Relaxed crystal structures

Tm11Ir4In9 (Cmmm), relaxed in r2SCAN:
{"group": "Cmmm", "cell": {"a": 14.371, "b": 21.512, "c": 3.609}, "sites": [["Tm", "2a", 0, 0, 0], ["Tm", "4g", 0.3118, 0, 0], ["Tm", "4i", 0, 0.1618, 0], ["Tm", "4i", 0, 0.3751, 0], ["Tm", "8p", 0.2466, 0.169, 0], ["Ir", "8q", 0.1533, 0.3985, 0.5], ["In", "2c", 0.5, 0, 0.5], ["In", "8q", 0.1049, 0.263, 0.5], ["In", "8q", 0.1452, 0.0715, 0.5]]}

Tm2Pd2In (P4/mbm), relaxed in r2SCAN:
{"group": "P4/mbm", "cell": {"a": 7.649, "c": 3.598}, "sites": [["Tm", "4g", 0.1725, 0.6725, 0], ["Pd", "4h", 0.3717, 0.8717, 0.5], ["In", "2b", 0, 0, 0.5]]}

Tm2In3 (P4/m), relaxed in r2SCAN:
{"group": "P4/m", "cell": {"a": 7.428, "c": 4.516}, "sites": [["Tm", "4j", 0.1958, 0.373, 0], ["In", "1a", 0, 0, 0], ["In", "1d", 0.5, 0.5, 0.5], ["In", "4k", 0.1022, 0.6835, 0.5]]}

Tm2In3 (Fdd2), relaxed in r2SCAN:
{"group": "Fdd2", "cell": {"a": 10.676, "b": 15.291, "c": 6.151}, "sites": [["Tm", "16b", 0.1857, 0.053, 0], ["In", "16b", 0.1874, 0.1371, 0.4881], ["In", "8a", 0, 0, 0.6264]]}

LiTm3In4 (P4/mmm), relaxed in r2SCAN:
{"group": "P4/mmm", "cell": {"a": 3.425, "c": 16.064}, "sites": [["Li", "1a", 0, 0, 0], ["Tm", "1b", 0, 0, 0.5], ["Tm", "2g", 0, 0, 0.2317], ["In", "2h", 0.5, 0.5, 0.0992], ["In", "2h", 0.5, 0.5, 0.3653]]}

LiTm3In4 (Im-3m), relaxed in r2SCAN:
{"group": "Im-3m", "cell": {"a": 7.309}, "sites": [["Li", "2a", 0, 0, 0], ["Tm", "6b", 0, 0.5, 0.5], ["In", "8c", 0.25, 0.25, 0.25]]}

Tm5RuIn4 (P4/mmm), relaxed in r2SCAN:
{"group": "P4/mmm", "cell": {"a": 3.409, "c": 20.528}, "sites": [["Tm", "1a", 0, 0, 0], ["Tm", "2g", 0, 0, 0.2102], ["Tm", "2g", 0, 0, 0.4221], ["Ru", "1d", 0.5, 0.5, 0.5], ["In", "2h", 0.5, 0.5, 0.1049], ["In", "2h", 0.5, 0.5, 0.3133]]}

Tm5In2Bi2 (Cmce), relaxed in r2SCAN:
{"group": "Cmce", "cell": {"a": 15.501, "b": 8.06, "c": 8.073}, "sites": [["Tm", "4a", 0, 0, 0], ["Tm", "16g", 0.1317, 0.1674, 0.3341], ["In", "8f", 0, 0.131, 0.6304], ["Bi", "8d", 0.2056, 0, 0]]}
